Relaxed structures: Pca21 ZrO2(210) on P63/mmc AgCoO2(0001)

1 cell of ZrO2(210) on 8 of AgCoO2(0001), with [001] along [1-100]; the film is strained by −0.1% and −2.8% in the plane and +1.1% along its normal. The learned potential PET-MAD placed the film on the substrate, for up to three pairs of terminations. DFT then relaxed up to 6 Å on each side of the interface, with the rest of the substrate held and the rest of the film rigid, and the same atoms of each slab alone.

The interface (32 Ag, 32 Co, 128 O and 32 Zr atoms), relaxed in r2SCAN+rVV10:
224
Lattice="0 4.9414 0 -11.4117 0 0 0 0 57.6" pbc="T T F"
Ag -9.978 0.669 7.05
Ag -7.125 0.669 7.05
Ag -4.272 0.669 7.05
Ag -1.419 0.669 7.05
O -8.559 1.622 8.733
O -5.706 1.622 8.733
O -2.853 1.622 8.733
O 0 1.622 8.733
O -9.985 4.153 8.775
O -7.132 4.153 8.775
O -4.279 4.153 8.775
O -1.426 4.153 8.775
Co -8.56 0.002 9.73
Co -5.707 0.002 9.73
Co -2.854 0.002 9.73
Co -0.002 0.002 9.73
Co -9.987 2.477 9.675
Co -7.134 2.477 9.675
Co -4.281 2.477 9.675
Co -1.428 2.477 9.675
O -8.559 3.282 10.636
O -5.707 3.282 10.636
O -2.854 3.282 10.636
O -0.001 3.282 10.636
O -9.987 0.843 10.653
O -7.134 0.843 10.653
O -4.281 0.843 10.653
O -1.428 0.843 10.653
Ag -9.985 0.824 12.746
Ag -7.132 0.824 12.746
Ag -4.279 0.824 12.746
Ag -1.427 0.824 12.746
Ag -8.559 3.294 12.746
Ag -5.706 3.294 12.746
Ag -2.853 3.294 12.746
Ag 0 3.294 12.746
O -9.985 0.824 14.847
O -7.132 0.824 14.847
O -4.279 0.824 14.847
O -1.427 0.824 14.847
O -8.559 3.294 14.847
O -5.706 3.294 14.847
O -2.853 3.294 14.847
O 0 3.294 14.847
Co -8.559 0 15.806
Co -5.706 0 15.806
Co -2.853 0 15.806
Co 0 0 15.806
Co -9.985 2.471 15.806
Co -7.132 2.471 15.806
Co -4.279 2.471 15.806
Co -1.427 2.471 15.806
O -8.559 1.647 16.765
O -5.706 1.647 16.765
O -2.853 1.647 16.765
O 0 1.647 16.765
O -9.985 4.118 16.765
O -7.132 4.118 16.765
O -4.279 4.118 16.765
O -1.427 4.118 16.765
Ag -8.559 1.647 18.867
Ag -5.706 1.647 18.867
Ag -2.853 1.647 18.867
Ag 0 1.647 18.867
Ag -9.985 4.118 18.867
Ag -7.132 4.118 18.867
Ag -4.279 4.118 18.867
Ag -1.427 4.118 18.867
O -8.559 1.647 20.968
O -5.706 1.647 20.968
O -2.853 1.647 20.968
O 0 1.647 20.968
O -9.985 4.118 20.968
O -7.132 4.118 20.968
O -4.279 4.118 20.968
O -1.427 4.118 20.968
Co -8.559 0 21.927
Co -5.706 0 21.927
Co -2.853 0 21.927
Co 0 0 21.927
Co -9.985 2.471 21.927
Co -7.132 2.471 21.927
Co -4.279 2.471 21.927
Co -1.427 2.471 21.927
O -9.985 0.824 22.886
O -7.132 0.824 22.886
O -4.279 0.824 22.886
O -1.427 0.824 22.886
O -8.559 3.294 22.886
O -5.706 3.294 22.886
O -2.853 3.294 22.886
O 0 3.294 22.886
Ag -9.985 0.824 24.988
Ag -7.132 0.824 24.988
Ag -4.279 0.824 24.988
Ag -1.427 0.824 24.988
Ag -8.559 3.294 24.988
Ag -5.706 3.294 24.988
Ag -2.853 3.294 24.988
Ag 0 3.294 24.988
O -9.999 0.821 27.092
O -7.128 0.825 27.088
O -4.281 0.81 27.089
O -1.425 0.811 27.101
O -8.549 3.291 27.095
O -5.716 3.286 27.099
O -2.86 3.295 27.093
O 0 3.308 27.102
Co -9.993 2.486 28.046
Co -4.29 2.465 28.037
Co -1.424 2.473 28.039
Co -8.557 4.929 28.02
Co -5.711 4.929 28.046
Co -7.121 2.48 28.069
Co -2.855 4.918 28.067
Co -0.006 4.935 28.083
O -5.701 1.635 29.009
O -2.852 1.633 28.974
O -11.41 1.671 29.005
O -8.556 1.661 28.981
O -9.985 4.12 29.034
O -7.135 4.117 29.043
O -4.286 4.12 29.032
O -1.44 4.107 29.058
Ag -8.703 0.541 30.652
Ag -3.087 2.693 30.707
Ag -5.3 0.556 30.88
Ag -11.366 2.694 30.852
O -8.906 4.143 32.194
O -3.603 4.096 32.248
Zr -7.616 2.611 32.303
Zr -1.821 0.084 32.541
O -0.226 3.763 32.771
O -0.127 1.26 33.093
O -5.976 1.378 33.06
O -6.245 3.828 33.072
O -2.598 1.767 33.412
Zr -4.453 2.668 33.516
Zr -10.022 0.032 33.696
O -8.78 1.828 33.672
Zr -0.812 2.539 34.519
O -2.025 4.309 34.491
Zr -6.388 0.149 34.777
O -8.311 4.386 34.894
O -4.663 3.865 35.149
O -10.745 3.794 35.314
O -4.59 1.382 35.353
O -10.58 1.328 35.49
O -7.006 1.962 35.728
Zr -8.922 2.575 35.812
Zr -3.071 0.123 36.105
O -1.941 1.903 36.105
Zr -5.332 2.592 36.917
O -6.418 4.431 36.88
Zr -10.859 0.106 37.182
O -1.374 4.396 37.23
O -9.156 3.807 37.503
O -9.067 1.345 37.664
O -3.795 3.822 37.689
O -3.712 1.348 37.848
O -0.078 1.929 38.111
Zr -2.002 2.575 38.167
Zr -7.551 0.101 38.45
O -6.45 1.935 38.465
Zr -9.8 2.57 39.267
O -10.902 4.405 39.252
Zr -3.937 0.105 39.549
O -5.862 4.402 39.606
O -2.229 3.811 39.87
O -2.145 1.345 40.029
O -8.284 3.822 40.053
O -8.202 1.348 40.213
O -4.567 1.929 40.476
Zr -6.492 2.575 40.532
Zr -0.629 0.101 40.814
O -10.94 1.935 40.83
Zr -2.877 2.57 41.632
O -3.98 4.405 41.617
Zr -8.427 0.105 41.914
O -10.352 4.402 41.971
O -6.718 3.811 42.235
O -6.634 1.345 42.394
O -1.362 3.822 42.418
O -1.28 1.348 42.578
O -9.057 1.929 42.841
Zr -10.981 2.575 42.897
Zr -5.119 0.101 43.179
O -4.018 1.935 43.194
Zr -7.367 2.57 43.996
O -8.469 4.405 43.982
Zr -1.505 0.105 44.279
O -3.43 4.402 44.336
O -11.208 3.811 44.6
O -11.124 1.345 44.758
O -5.851 3.822 44.783
O -5.769 1.348 44.942
O -2.139 1.897 45.231
Zr -4.045 2.562 45.261
Zr -9.565 0.164 45.526
O -8.459 1.966 45.597
Zr -0.428 2.618 46.314
O -1.615 4.326 46.333
Zr -5.948 0.045 46.618
O -7.883 4.402 46.651
O -4.311 3.745 46.955
O -10.353 3.915 47.065
O -4.249 1.294 47.158
O -10.259 1.449 47.272
Zr -8.658 2.768 47.701
O -6.784 1.646 47.873
O -1.372 1.681 47.929
Zr -2.747 0.003 47.969
O -6.128 4.165 48.675
Zr -4.874 2.454 48.882
Zr -10.592 0.353 48.982
O -0.905 4.144 49.018
O -8.968 4.141 49.332
O -8.925 1.673 49.426
O -3.382 3.686 49.434
Zr -7.3 0.554 49.608
O -3.263 1.235 49.619
Zr -1.655 2.429 49.778
O -0.094 1.44 50.439
O -5.969 1.732 50.43

The strained slab of Pca21 ZrO2(210) alone (64 O and 32 Zr atoms), relaxed in r2SCAN+rVV10:
96
Lattice="0 4.9414 0 -11.4117 0 0 0 0 32" pbc="T T F"
O -3.427 3.883 6.787
O -8.971 4.165 6.801
Zr -1.858 4.876 7.427
Zr -7.623 2.996 7.603
O -0.262 3.675 7.599
O -0.133 1.189 7.788
O -6.008 4.126 7.793
O -5.952 1.648 7.9
O -2.611 1.645 8.206
Zr -4.328 2.808 8.239
Zr -10.053 4.895 8.335
O -8.792 1.658 8.547
Zr -0.773 2.447 9.249
O -8.147 4.081 9.346
O -2.154 4.126 9.283
Zr -6.277 0.274 9.517
O -4.679 3.894 9.958
O -10.688 3.731 10.057
O -4.575 1.421 10.163
O -10.62 1.242 10.265
O -7.045 1.915 10.568
Zr -8.985 2.484 10.595
Zr -3.089 0.123 10.906
O -1.904 1.832 10.893
O -6.473 4.419 11.632
Zr -5.365 2.612 11.695
Zr -10.884 0.061 11.958
O -1.379 4.341 11.994
O -9.164 3.788 12.251
O -9.075 1.318 12.445
O -3.802 3.795 12.47
O -3.72 1.321 12.629
O -0.086 1.902 12.892
Zr -2.01 2.548 12.948
Zr -7.559 0.074 13.231
O -6.458 1.907 13.246
Zr -9.807 2.543 14.048
O -10.91 4.378 14.033
Zr -3.945 0.077 14.33
O -5.87 4.375 14.387
O -2.237 3.784 14.651
O -2.152 1.318 14.81
O -8.292 3.795 14.835
O -8.209 1.321 14.994
O -4.575 1.902 15.257
Zr -6.5 2.548 15.313
Zr -0.637 0.074 15.595
O -10.948 1.907 15.611
Zr -2.885 2.543 16.413
O -3.987 4.378 16.398
Zr -8.434 0.077 16.695
O -10.36 4.375 16.752
O -6.726 3.784 17.016
O -6.642 1.318 17.175
O -1.37 3.795 17.2
O -1.287 1.321 17.359
O -9.065 1.902 17.622
Zr -10.989 2.548 17.678
Zr -5.126 0.074 17.96
O -4.026 1.907 17.976
Zr -7.375 2.543 18.778
O -8.477 4.378 18.763
Zr -1.512 0.077 19.06
O -3.438 4.375 19.117
O -11.216 3.784 19.381
O -11.132 1.318 19.54
O -5.859 3.795 19.564
O -5.777 1.321 19.724
O -2.147 1.87 20.012
Zr -4.053 2.535 20.042
Zr -9.573 0.137 20.307
O -8.466 1.939 20.378
Zr -0.436 2.591 21.095
O -1.622 4.299 21.114
Zr -5.956 0.018 21.399
O -7.891 4.375 21.433
O -4.319 3.718 21.736
O -10.361 3.888 21.846
O -4.257 1.266 21.94
O -10.267 1.422 22.053
Zr -8.666 2.741 22.482
O -6.792 1.619 22.654
O -1.379 1.654 22.71
Zr -2.755 4.918 22.75
O -6.136 4.138 23.456
Zr -4.882 2.427 23.663
Zr -10.6 0.326 23.763
O -0.912 4.117 23.799
O -8.976 4.114 24.113
O -8.933 1.646 24.207
O -3.39 3.659 24.215
Zr -7.308 0.527 24.39
O -3.271 1.208 24.4
Zr -1.663 2.402 24.559
O -0.102 1.413 25.22
O -5.977 1.705 25.211
